Relaxed structures: Fm-3m Ag(110) on R-3m NaHF2(01-12)

3 cells of Ag(110) on 2 of NaHF2(01-12), with [1-1-2] along [01-1-1]; the film is strained by −0.7% and −5.0% in the plane and +3.3% along its normal. The learned potential PET-MAD placed the film on the substrate, for up to three pairs of terminations. DFT then relaxed up to 6 Å on each side of the interface, with the rest of the substrate held and the rest of the film rigid, and the same atoms of each slab alone.

The interface (Ag24F28H14Na14), relaxed in r2SCAN+rVV10:
80
Lattice="0 4.9676 0 -6.7182 0 0 0 0 43.2" pbc="T T F"
F -5.04 1.583 6.738
F -1.681 1.583 6.738
H -5.04 0.558 7.095
H -1.681 0.558 7.095
Na -3.361 2.957 7.176
Na -0.001 2.957 7.176
F -5.039 4.415 7.51
F -1.68 4.415 7.51
F -3.36 2.78 9.421
F -0.001 2.78 9.421
Na -5.041 4.23 9.816
Na -1.682 4.23 9.816
H -3.36 1.742 9.861
H -0.001 1.742 9.861
F -3.361 0.694 10.291
F -0.002 0.694 10.291
F -5.039 3.954 12.1
F -1.68 3.954 12.1
Na -3.359 0.425 12.543
Na 0 0.425 12.543
H -5.039 2.909 12.543
H -1.68 2.909 12.543
F -5.039 1.863 12.987
F -1.68 1.863 12.987
F -3.359 0.122 14.778
F 0 0.122 14.778
Na -5.039 1.56 15.222
Na -1.68 1.56 15.222
H -3.359 4.044 15.222
H 0 4.044 15.222
F -3.359 2.998 15.665
F 0 2.998 15.665
F -5.039 1.258 17.456
F -1.68 1.258 17.456
H -5.039 0.212 17.9
H -1.68 0.212 17.9
Na -3.359 2.696 17.9
Na 0 2.696 17.9
F -5.039 4.134 18.343
F -1.68 4.134 18.343
F -0.006 2.441 20.147
F -3.364 2.433 20.16
H -3.363 1.389 20.605
H -0.005 1.397 20.59
Na -5.046 3.878 20.603
Na -1.683 3.871 20.626
F -3.365 0.346 21.044
F -0.006 0.357 21.032
F -1.669 3.642 22.907
F -5.079 3.654 22.861
Na -3.382 0.072 23.302
Na -0.001 0.169 23.287
H -5.042 2.579 23.286
H -1.696 2.567 23.322
F -4.998 1.544 23.688
F -1.725 1.505 23.667
Ag -4.171 2.196 26.147
Ag -1.904 0.545 26.188
Ag -6.412 3.837 26.214
Ag -6.397 1.362 27.599
Ag -1.937 3.023 27.58
Ag -4.159 4.678 27.557
Ag -1.927 0.543 29.112
Ag -4.166 2.193 29.099
Ag -6.405 3.847 29.123
Ag -6.404 1.367 30.591
Ag -1.931 3.024 30.588
Ag -4.165 4.678 30.582
Ag -1.927 0.539 32.072
Ag -4.167 2.195 32.072
Ag -6.406 3.851 32.072
Ag -6.407 1.366 33.551
Ag -1.928 3.022 33.551
Ag -4.167 4.678 33.551
Ag -1.927 0.536 35.078
Ag -4.167 2.192 35.078
Ag -6.406 3.848 35.078
Ag -6.408 1.363 36.485
Ag -1.929 3.019 36.485
Ag -4.169 4.675 36.485

The strained slab of Fm-3m Ag(110) alone (Ag24), relaxed in r2SCAN+rVV10:
24
Lattice="0 4.9676 0 -6.7182 0 0 0 0 24" pbc="T T F"
Ag -1.932 0.543 6.84
Ag -4.172 2.199 6.84
Ag -6.411 3.855 6.84
Ag -6.41 1.371 8.247
Ag -1.931 3.027 8.247
Ag -4.17 4.683 8.247
Ag -1.931 0.543 9.773
Ag -4.17 2.199 9.773
Ag -6.409 3.855 9.773
Ag -6.409 1.372 11.252
Ag -1.931 3.027 11.252
Ag -4.17 4.683 11.252
Ag -1.931 0.544 12.747
Ag -4.17 2.2 12.747
Ag -6.41 3.856 12.747
Ag -6.41 1.37 14.226
Ag -1.932 3.026 14.226
Ag -4.171 4.682 14.226
Ag -1.931 0.541 15.753
Ag -4.17 2.196 15.753
Ag -6.41 3.852 15.753
Ag -6.412 1.368 17.16
Ag -1.933 3.024 17.16
Ag -4.173 4.679 17.16
